Relaxed surfaces of Y3Ni11 (Fm-3m)

Miller indices refer to the conventional cell with roughly a = 11.6 Å. A slab's termination, or an adsorbate's site, needn't be the most stable one. Unless it was free, the lattice is the bulk crystal's, which may come from another functional.

A (111) slab (44 Ni and 12 Y atoms, net moment 12.8 μB), relaxed in r2SCAN with the first 20 atoms held:
56
Lattice="8.2579 0 0 -4.1289 7.1515 0 0 0 27.9185" pbc="T T F"
Ni 2.084 1.203 11.856
Ni 6.174 1.203 11.856
Ni 4.129 4.745 11.856
Y -1.801 3.728 12.922
Y 1.801 3.728 12.922
Y 0 6.847 12.922
Ni 0 1.414 13.207
Ni -2.905 6.445 13.207
Ni 2.905 6.445 13.207
Ni 4.129 2.384 13.526
Ni 2.064 1.192 14.393
Ni 6.193 1.192 14.393
Ni 4.129 4.768 14.393
Ni 0 0 15.259
Ni 4.129 0.97 15.578
Ni 2.905 3.091 15.578
Ni 5.353 3.091 15.578
Y 0 2.689 15.863
Y -1.801 5.807 15.863
Y 1.801 5.807 15.863
Ni 4.129 0.935 8.035
Ni 2.874 3.108 8.035
Ni 5.384 3.108 8.035
Ni 0 3.363 8.825
Ni -1.217 5.47 8.825
Ni 1.217 5.47 8.825
Y 1.765 1.019 9.153
Y 6.493 1.019 9.153
Y 4.129 5.114 9.153
Ni -2.027 3.598 10.185
Ni 2.027 3.598 10.185
Ni 0 7.108 10.185
Ni 0 4.768 10.816
Ni 4.129 2.384 10.929
Ni 0 2.39 11.03
Ni -2.06 5.957 11.03
Ni 2.06 5.957 11.03
Ni 0 0 11.179
Ni 2.031 1.173 16.972
Ni 6.226 1.173 16.972
Ni 4.129 4.806 16.972
Ni 4.129 2.384 17.656
Ni 4.129 0.032 17.777
Ni 2.092 3.56 17.777
Ni 6.166 3.56 17.777
Ni 0 0 17.875
Ni 0 4.768 17.88
Ni 0 2.398 18.524
Ni -2.052 5.952 18.524
Ni 2.052 5.952 18.524
Y 2.203 1.272 19.643
Y 6.055 1.272 19.643
Y 4.129 4.607 19.643
Ni -1.194 4.078 19.856
Ni 1.194 4.078 19.856
Ni 0 6.147 19.856

A (100) slab (44 Ni and 12 Y atoms, net moment 16.2 μB), relaxed in r2SCAN with the first 23 atoms held:
56
Lattice="8.2579 0 0 0 8.2579 0 0 0 25.5323" pbc="T T F"
Ni 4.129 2.084 10.597
Ni 2.084 4.129 10.597
Ni 6.174 4.129 10.597
Ni 4.129 6.174 10.597
Ni 4.129 0 12.043
Y 1.801 1.801 12.043
Y 6.457 1.801 12.043
Ni 0 4.129 12.043
Y 1.801 6.457 12.043
Y 6.457 6.457 12.043
Ni 4.129 2.084 13.489
Ni 2.084 4.129 13.489
Ni 6.174 4.129 13.489
Ni 4.129 6.174 13.489
Ni 2.905 0 14.097
Ni 5.353 0 14.097
Ni 0 2.905 14.097
Ni 0 5.353 14.097
Y 0 0 14.589
Ni 2.064 2.064 14.963
Ni 6.193 2.064 14.963
Ni 2.064 6.193 14.963
Ni 6.193 6.193 14.963
Ni 1.981 0 7.825
Ni 6.276 0 7.825
Ni 0 1.981 7.825
Ni 0 6.276 7.825
Ni 4.129 1.176 8.34
Ni 1.176 4.129 8.34
Ni 7.082 4.129 8.34
Ni 4.129 7.082 8.34
Y 4.129 4.129 8.47
Ni 2.084 2.084 9.048
Ni 6.174 2.084 9.048
Ni 2.084 6.174 9.048
Ni 6.174 6.174 9.048
Y 0 0 9.65
Ni 2.891 0 10.014
Ni 5.367 0 10.014
Ni 0 2.891 10.014
Ni 0 5.367 10.014
Y 4.129 4.129 15.426
Ni 4.129 1.256 15.858
Ni 1.256 4.129 15.858
Ni 7.002 4.129 15.858
Ni 4.129 7.002 15.858
Ni 2.058 0 16.377
Ni 6.2 0 16.377
Ni 0 2.058 16.377
Ni 0 6.2 16.377
Ni 4.129 0 17.849
Ni 0 4.129 17.849
Y 2.195 2.195 17.887
Y 6.063 2.195 17.887
Y 2.195 6.063 17.887
Y 6.063 6.063 17.887

A (311) slab (66 Ni and 18 Y atoms, net moment 23.3 μB), relaxed in r2SCAN with the first 35 atoms held:
84
Lattice="8.2579 0 0 -4.1289 13.6941 0 0 0 25.7662" pbc="T T F"
Ni 1.224 2.121 11.074
Ni 7.034 2.121 11.074
Ni 2.064 4.357 11.171
Ni 6.193 4.357 11.171
Ni 0 11.204 11.171
Ni 2.905 6.594 11.268
Ni 5.353 6.594 11.268
Ni 4.129 8.738 11.607
Y 0 6.384 11.714
Y -1.801 13.31 12.164
Y 1.801 13.31 12.164
Ni 4.129 4.748 12.312
Ni 0 3.746 12.512
Ni 0 9.221 12.507
Ni -2.084 10.588 12.479
Ni 2.084 10.588 12.479
Ni 0 1.245 12.932
Ni -2.064 8.092 12.932
Ni 2.064 8.092 12.932
Ni 2.045 5.596 13.384
Ni 6.213 5.596 13.384
Ni 4.129 6.963 13.356
Ni 4.129 12.438 13.351
Ni 0 11.436 13.551
Y 2.328 2.874 13.699
Y 5.929 2.874 13.699
Y 4.129 9.8 14.15
Ni 0 7.446 14.256
Ni -1.224 9.59 14.595
Ni 1.224 9.59 14.595
Ni 4.129 4.98 14.692
Ni -2.064 11.827 14.692
Ni 2.064 11.827 14.692
Ni 1.224 0.369 14.79
Ni 7.034 0.369 14.79
Ni 0.001 3.85 7.814
Ni 2.237 10.602 7.831
Ni 1.272 12.76 7.837
Ni -1.129 12.799 7.872
Y 4.183 12.762 8.053
Ni 4.167 1.205 8.216
Y 6.297 5.733 8.606
Y 1.954 5.751 8.594
Ni 0.074 11.015 8.847
Ni 0.01 1.782 9.018
Ni 6.199 3.036 8.984
Ni 2.061 3.07 9.002
Ni 4.015 10.004 9.232
Ni 6.207 0.641 9.382
Ni 2.093 0.658 9.363
Ni 4.129 7.536 9.42
Ni 4.122 4.96 9.888
Ni -2.125 11.845 9.862
Ni 2.177 11.84 9.864
Ni 0.015 13.194 9.894
Ni -0.002 4.024 10.051
Y -1.822 9.15 10.078
Y 1.741 9.06 10.195
Ni 4.137 13.63 10.644
Y 4.133 2.331 10.676
Ni 4.152 11.241 11.228
Ni 0 4.973 14.748
Y 4.128 0.206 15.081
Ni 0 2.511 15.205
Y 2.174 6.969 15.801
Y 6.083 6.969 15.801
Ni 2.039 4.274 15.94
Ni 6.22 4.274 15.939
Ni 4.129 12.163 15.934
Ni 4.129 2.935 15.985
Ni -0.001 11.335 15.986
Ni 0 8.815 16.439
Ni 2.03 1.812 16.531
Ni 6.228 1.812 16.53
Ni -0.001 0.655 16.838
Ni -1.9 13.128 16.777
Ni 1.897 13.129 16.777
Ni 4.129 5.123 16.981
Y -2.149 10.481 17.173
Y 2.15 10.484 17.173
Ni 4.129 1.19 17.595
Y 0 3.558 17.626
Ni 2.949 3.358 17.989
Ni 5.31 3.359 17.989

A (110) slab (66 Ni and 18 Y atoms, net moment 18.6 μB), relaxed in r2SCAN:
84
Lattice="8.2579 0 0 0 11.6784 0 0 0 28.2147" pbc="T T F"
Y 1.882 11.533 7.868
Y 6.376 11.533 7.868
Ni 2.137 2.641 7.997
Ni 6.121 2.641 7.997
Ni 4.129 1.434 8.333
Ni 0 1.948 8.77
Ni 0 9.658 8.875
Y 4.129 3.473 9.936
Ni 1.204 3.727 9.939
Ni 7.054 3.727 9.939
Y 4.129 8.487 9.88
Ni 2.154 1.405 10.037
Ni 6.104 1.405 10.037
Ni 1.193 7.91 10.012
Ni 7.064 7.91 10.012
Ni 4.129 11.493 9.996
Ni 0 5.817 10.051
Ni 2.057 10.222 10.136
Ni 6.201 10.222 10.136
Ni 0 11.657 10.068
Ni 0 2.049 11.223
Ni 0 9.592 11.292
Y 2.318 5.841 11.716
Y 5.94 5.841 11.716
Ni 4.129 1.478 11.913
Ni 2.065 2.935 12.04
Ni 6.193 2.935 12.04
Ni 0 4.369 12.021
Ni 4.129 10.142 12.022
Ni 0 7.259 12.062
Ni 2.077 8.697 12.065
Ni 6.18 8.697 12.065
Y 1.822 0.005 12.366
Y 6.436 0.005 12.366
Ni 4.129 3.8 12.851
Ni 4.129 7.827 12.865
Ni 2.919 2.071 14.107
Ni 5.339 2.071 14.107
Y 0 2.584 14.107
Ni 2.067 4.418 14.107
Ni 6.191 4.418 14.107
Ni 4.129 5.812 14.107
Ni 2.045 7.217 14.107
Ni 6.212 7.217 14.107
Y 0 9.095 14.107
Ni 2.914 9.582 14.107
Ni 5.344 9.582 14.107
Ni 4.129 11.668 14.107
Ni 4.129 7.827 15.35
Ni 4.129 3.8 15.363
Y 1.822 0.005 15.849
Y 6.436 0.005 15.849
Ni 2.077 8.697 16.149
Ni 6.18 8.697 16.149
Ni 2.065 2.935 16.175
Ni 6.193 2.935 16.175
Ni 0 4.369 16.194
Ni 0 7.259 16.152
Ni 4.129 10.142 16.193
Ni 4.129 1.478 16.302
Y 2.318 5.841 16.498
Y 5.94 5.841 16.498
Ni 0 9.592 16.923
Ni 0 2.049 16.992
Ni 2.057 10.222 18.079
Ni 6.201 10.222 18.079
Ni 0 11.657 18.147
Ni 2.154 1.405 18.178
Ni 6.104 1.405 18.178
Ni 0 5.817 18.164
Ni 1.193 7.91 18.202
Ni 7.064 7.91 18.202
Ni 4.129 11.493 18.218
Y 4.129 3.473 18.279
Ni 1.204 3.727 18.275
Ni 7.054 3.727 18.275
Y 4.129 8.487 18.334
Ni 0 9.658 19.34
Ni 0 1.948 19.445
Ni 4.129 1.434 19.882
Ni 2.137 2.641 20.218
Ni 6.121 2.641 20.218
Y 1.882 11.533 20.347
Y 6.376 11.533 20.347
